Relaxed structures from a DFT study of atomic H adsorbed on Mo(110) precovered with 8.0 N per nm²

They can include metastable forms and reference structures, such as a clean host or a free molecule. Learned potentials proposed many of the starting structures, and made any amorphous part.

A slab (HMo64N9), relaxed in rev-vdW-DF2 with the first 32 atoms held:
74
Lattice="10.9074 0 0 -3.6358 10.2836 0 0 0 20" pbc="T T F"
Mo 0 0 6
Mo 2.727 0 6
Mo 5.454 0 6
Mo 8.181 0 6
Mo -0.909 2.571 6
Mo 1.818 2.571 6
Mo 4.545 2.571 6
Mo 7.272 2.571 6
Mo -1.818 5.142 6
Mo 0.909 5.142 6
Mo 3.636 5.142 6
Mo 6.363 5.142 6
Mo -2.727 7.713 6
Mo 0 7.713 6
Mo 2.727 7.713 6
Mo 5.454 7.713 6
Mo 0.909 1.285 8.226
Mo 3.636 1.285 8.226
Mo 6.363 1.285 8.226
Mo 9.089 1.285 8.226
Mo 0 3.856 8.226
Mo 2.727 3.856 8.226
Mo 5.454 3.856 8.226
Mo 8.181 3.856 8.226
Mo -0.909 6.427 8.226
Mo 1.818 6.427 8.226
Mo 4.545 6.427 8.226
Mo 7.272 6.427 8.226
Mo -1.818 8.998 8.226
Mo 0.909 8.998 8.226
Mo 3.636 8.998 8.226
Mo 6.363 8.998 8.226
Mo 7.274 2.538 10.44
Mo 1.815 2.602 10.435
Mo 4.545 2.576 10.447
Mo -1.811 5.138 10.39
Mo 3.641 5.151 10.447
Mo 2.72 7.708 10.449
Mo -0.027 7.756 10.423
Mo 1.814 10.276 10.45
Mo 7.261 10.274 10.405
Mo -0.905 2.567 10.534
Mo 0.904 5.149 10.498
Mo 6.388 5.148 10.457
Mo -2.72 7.709 10.546
Mo 5.489 7.678 10.454
Mo -0.933 10.281 10.454
Mo 4.543 10.275 10.513
Mo 1.792 6.507 12.542
Mo 3.617 1.344 12.596
Mo 5.466 3.816 12.602
Mo 3.624 8.93 12.578
Mo 1.02 1.6 12.694
Mo 8.075 3.541 12.698
Mo -0.155 4.105 12.725
Mo 7.44 6.151 12.727
Mo -0.798 6.743 12.716
Mo -1.983 9.264 12.716
Mo 9.244 1.027 12.764
Mo 6.325 1.222 12.824
Mo 2.731 3.957 12.829
Mo 4.557 6.317 12.85
Mo 6.245 8.671 12.773
Mo 0.885 9.113 12.833
N 0.032 0.006 13.363
N -1.809 5.135 13.372
N 4.548 2.572 13.739
N 7.877 1.958 13.807
N 1.197 3.184 13.801
N 3.054 5.65 13.832
N 6.09 7.02 13.829
N -0.635 8.347 13.807
H 4.946 9.57 13.812
N 2.35 9.822 13.842

A slab (HMo64N9), relaxed in rev-vdW-DF2 with the first 32 atoms held:
74
Lattice="10.9074 0 0 -3.6358 10.2836 0 0 0 20" pbc="T T F"
Mo 0 0 6
Mo 2.727 0 6
Mo 5.454 0 6
Mo 8.181 0 6
Mo -0.909 2.571 6
Mo 1.818 2.571 6
Mo 4.545 2.571 6
Mo 7.272 2.571 6
Mo -1.818 5.142 6
Mo 0.909 5.142 6
Mo 3.636 5.142 6
Mo 6.363 5.142 6
Mo -2.727 7.713 6
Mo 0 7.713 6
Mo 2.727 7.713 6
Mo 5.454 7.713 6
Mo 0.909 1.285 8.226
Mo 3.636 1.285 8.226
Mo 6.363 1.285 8.226
Mo 9.089 1.285 8.226
Mo 0 3.856 8.226
Mo 2.727 3.856 8.226
Mo 5.454 3.856 8.226
Mo 8.181 3.856 8.226
Mo -0.909 6.427 8.226
Mo 1.818 6.427 8.226
Mo 4.545 6.427 8.226
Mo 7.272 6.427 8.226
Mo -1.818 8.998 8.226
Mo 0.909 8.998 8.226
Mo 3.636 8.998 8.226
Mo 6.363 8.998 8.226
Mo 2.724 0.03 10.435
Mo 5.454 0.005 10.447
Mo -0.903 2.568 10.391
Mo 4.549 2.58 10.447
Mo 3.63 5.138 10.45
Mo 0.882 5.184 10.422
Mo 2.723 7.705 10.45
Mo 8.169 7.704 10.407
Mo 4.547 10.25 10.44
Mo 1.813 2.578 10.498
Mo 7.296 2.577 10.457
Mo -1.811 5.139 10.546
Mo 6.398 5.106 10.454
Mo -0.025 7.711 10.454
Mo 5.452 7.704 10.513
Mo -3.633 10.281 10.534
Mo 2.7 3.938 12.542
Mo 6.374 1.246 12.602
Mo 4.534 6.359 12.578
Mo 0.889 9.057 12.595
Mo 8.982 0.972 12.696
Mo 0.754 1.535 12.725
Mo 8.349 3.582 12.726
Mo 0.11 4.175 12.716
Mo -1.075 6.693 12.715
Mo -1.707 9.315 12.694
Mo 3.639 1.388 12.828
Mo 5.465 3.746 12.849
Mo 7.153 6.102 12.774
Mo 1.793 6.544 12.833
Mo 6.516 8.743 12.762
Mo 3.598 8.936 12.826
N -0.9 2.565 13.37
N -2.696 7.721 13.362
N 1.826 10.281 13.737
N 2.106 0.615 13.801
N 3.962 3.082 13.832
N 6.998 4.449 13.828
N 0.272 5.779 13.807
H 5.857 6.995 13.819
N 3.257 7.252 13.842
N 5.15 9.672 13.805

A slab (HMo64N9), relaxed in rev-vdW-DF2 with the first 32 atoms held:
74
Lattice="10.9074 0 0 -3.6358 10.2836 0 0 0 20" pbc="T T F"
Mo 0 0 6
Mo 2.727 0 6
Mo 5.454 0 6
Mo 8.181 0 6
Mo -0.909 2.571 6
Mo 1.818 2.571 6
Mo 4.545 2.571 6
Mo 7.272 2.571 6
Mo -1.818 5.142 6
Mo 0.909 5.142 6
Mo 3.636 5.142 6
Mo 6.363 5.142 6
Mo -2.727 7.713 6
Mo 0 7.713 6
Mo 2.727 7.713 6
Mo 5.454 7.713 6
Mo 0.909 1.285 8.226
Mo 3.636 1.285 8.226
Mo 6.363 1.285 8.226
Mo 9.089 1.285 8.226
Mo 0 3.856 8.226
Mo 2.727 3.856 8.226
Mo 5.454 3.856 8.226
Mo 8.181 3.856 8.226
Mo -0.909 6.427 8.226
Mo 1.818 6.427 8.226
Mo 4.545 6.427 8.226
Mo 7.272 6.427 8.226
Mo -1.818 8.998 8.226
Mo 0.909 8.998 8.226
Mo 3.636 8.998 8.226
Mo 6.363 8.998 8.226
Mo 2.732 0.003 10.443
Mo 8.19 0.009 10.389
Mo 4.574 2.524 10.426
Mo 9.975 2.619 10.424
Mo 6.36 5.141 10.409
Mo 0.006 7.724 10.447
Mo 2.731 7.682 10.436
Mo -0.001 0.002 10.492
Mo 5.48 0.005 10.463
Mo 1.816 2.568 10.456
Mo 0.904 5.145 10.455
Mo 3.642 5.127 10.49
Mo 9.072 5.144 10.482
Mo 5.445 7.712 10.523
Mo 8.167 7.731 10.46
Mo 7.273 2.574 10.551
Mo 0.872 1.354 12.535
Mo 2.765 3.763 12.537
Mo -0.874 6.495 12.645
Mo 0.922 8.937 12.608
Mo 6.541 1.002 12.731
Mo 9.197 1.621 12.732
Mo 5.346 3.507 12.726
Mo 4.696 6.195 12.713
Mo 7.388 6.736 12.731
Mo 3.53 8.709 12.683
Mo 6.205 9.242 12.722
Mo 0.01 3.937 12.834
Mo 8.016 4.145 12.769
Mo 1.849 6.312 12.828
Mo -1.824 9.111 12.811
Mo 3.649 1.163 12.865
N 6.301 5.138 13.341
N 8.212 0 13.382
N 2.141 0.521 13.837
N 5.188 1.901 13.823
N 9.386 3.219 13.826
N 1.504 4.625 13.823
H 8.677 5.85 13.822
N 3.367 7.132 13.8
N 0.239 7.574 13.769
N 7.557 8.374 13.804

A slab (HMo64N9), relaxed in rev-vdW-DF2 with the first 32 atoms held:
74
Lattice="10.9074 0 0 -3.6358 10.2836 0 0 0 20" pbc="T T F"
Mo 0 0 6
Mo 2.727 0 6
Mo 5.454 0 6
Mo 8.181 0 6
Mo -0.909 2.571 6
Mo 1.818 2.571 6
Mo 4.545 2.571 6
Mo 7.272 2.571 6
Mo -1.818 5.142 6
Mo 0.909 5.142 6
Mo 3.636 5.142 6
Mo 6.363 5.142 6
Mo -2.727 7.713 6
Mo 0 7.713 6
Mo 2.727 7.713 6
Mo 5.454 7.713 6
Mo 0.909 1.285 8.226
Mo 3.636 1.285 8.226
Mo 6.363 1.285 8.226
Mo 9.089 1.285 8.226
Mo 0 3.856 8.226
Mo 2.727 3.856 8.226
Mo 5.454 3.856 8.226
Mo 8.181 3.856 8.226
Mo -0.909 6.427 8.226
Mo 1.818 6.427 8.226
Mo 4.545 6.427 8.226
Mo 7.272 6.427 8.226
Mo -1.818 8.998 8.226
Mo 0.909 8.998 8.226
Mo 3.636 8.998 8.226
Mo 6.363 8.998 8.226
Mo 8.169 0.026 10.437
Mo -0.909 2.572 10.447
Mo 4.552 2.578 10.396
Mo 0.934 5.1 10.422
Mo 6.346 5.185 10.441
Mo 2.712 7.709 10.386
Mo -0.911 10.256 10.434
Mo 10.902 0 10.451
Mo 1.841 2.58 10.458
Mo 7.264 2.566 10.489
Mo -1.816 5.136 10.469
Mo 3.635 5.144 10.544
Mo 0.003 7.701 10.493
Mo 5.434 7.716 10.468
Mo 8.166 7.709 10.464
Mo 1.811 10.282 10.532
Mo -0.861 6.363 12.546
Mo 0.914 1.244 12.61
Mo 8.176 3.942 12.6
Mo 6.342 9.075 12.614
Mo 3.519 0.988 12.689
Mo 6.198 1.54 12.723
Mo 2.903 3.578 12.727
Mo 5.56 4.181 12.723
Mo 1.714 6.112 12.724
Mo 4.369 6.721 12.71
Mo 1.065 8.76 12.722
Mo 3.742 9.32 12.705
Mo 9.084 1.415 12.816
Mo 0.032 3.75 12.844
Mo -1.833 8.905 12.816
Mo 7.276 6.479 12.9
N 4.554 2.567 13.382
N 2.711 7.73 13.368
N -3.497 10.191 13.744
N 7.556 0.632 13.793
N 1.563 4.508 13.811
N 5.66 5.802 13.805
N -2.095 7.255 13.828
N -0.286 9.686 13.789
N 9.487 3.04 13.867
H 7.895 5.04 14.016

A slab (HMo64N9), relaxed in rev-vdW-DF2 with the first 32 atoms held:
74
Lattice="10.9074 0 0 -3.6358 10.2836 0 0 0 20" pbc="T T F"
Mo 0 0 6
Mo 2.727 0 6
Mo 5.454 0 6
Mo 8.181 0 6
Mo -0.909 2.571 6
Mo 1.818 2.571 6
Mo 4.545 2.571 6
Mo 7.272 2.571 6
Mo -1.818 5.142 6
Mo 0.909 5.142 6
Mo 3.636 5.142 6
Mo 6.363 5.142 6
Mo -2.727 7.713 6
Mo 0 7.713 6
Mo 2.727 7.713 6
Mo 5.454 7.713 6
Mo 0.909 1.285 8.226
Mo 3.636 1.285 8.226
Mo 6.363 1.285 8.226
Mo 9.089 1.285 8.226
Mo 0 3.856 8.226
Mo 2.727 3.856 8.226
Mo 5.454 3.856 8.226
Mo 8.181 3.856 8.226
Mo -0.909 6.427 8.226
Mo 1.818 6.427 8.226
Mo 4.545 6.427 8.226
Mo 7.272 6.427 8.226
Mo -1.818 8.998 8.226
Mo 0.909 8.998 8.226
Mo 3.636 8.998 8.226
Mo 6.363 8.998 8.226
Mo 1.827 2.58 10.447
Mo 4.546 2.577 10.443
Mo 0.878 5.135 10.436
Mo 6.309 5.153 10.427
Mo -2.727 7.71 10.409
Mo 2.733 7.724 10.389
Mo 4.598 10.277 10.424
Mo 5.456 -0.001 10.491
Mo -0.904 2.567 10.456
Mo 7.269 2.568 10.455
Mo 9.074 5.142 10.49
Mo 3.632 5.168 10.463
Mo 0.002 7.704 10.523
Mo -3.628 10.268 10.482
Mo -0.887 10.277 10.459
Mo 5.456 7.715 10.551
Mo 6.44 1.274 12.535
Mo 8.079 3.86 12.537
Mo 0.962 1.342 12.644
Mo 2.666 3.848 12.608
Mo 1.582 6.23 12.682
Mo 6.979 6.208 12.725
Mo -1.177 6.491 12.712
Mo 4.22 6.502 12.731
Mo 1.191 8.93 12.722
Mo -1.566 9.21 12.73
Mo 3.917 9.211 12.732
Mo 3.745 1.317 12.81
Mo 9.163 1.321 12.834
Mo -0.121 3.847 12.829
Mo 6.69 8.938 12.77
Mo 5.335 3.827 12.865
N 8.198 7.653 13.34
N 2.717 7.742 13.381
N 5.232 2.191 13.837
N 1.603 2.754 13.768
N 9.312 2.959 13.823
N 5.517 5.524 13.823
N 0.15 5.551 13.8
N -0.078 9.917 13.804
N 5.36 9.922 13.826
H -2.832 10.129 13.817
